Relaxed surfaces of PbSiTe3 (P-31m)

Miller indices refer to the conventional cell with roughly a = 7.2 Å, c = 7.2 Å. A slab's termination, or an adsorbate's site, needn't be the most stable one. Unless it was free, the lattice is the bulk crystal's, which may come from another functional.

A (0001) slab (4 Pb, 4 Si and 12 Te atoms), relaxed in r2SCAN+rVV10:
20
Lattice="7.2399 0 0 -3.62 6.2699 0 0 0 25.5994" pbc="T T F"
Te 4.896 0 7.223
Te 1.172 2.03 7.223
Te -2.448 4.24 7.223
Si 0 0 8.101
Pb 3.62 2.09 9.223
Pb 0 4.18 9.223
Si 0 0 10.45
Te 2.372 0 11.277
Te -1.186 2.054 11.277
Te 2.434 4.216 11.277
Te 4.868 0 14.322
Te 1.186 2.054 14.322
Te -2.434 4.216 14.322
Si 0 0 15.149
Pb 3.62 2.09 16.377
Pb 0 4.18 16.377
Si 0 0 17.498
Te 2.344 0 18.376
Te -1.172 2.03 18.376
Te 2.448 4.24 18.376
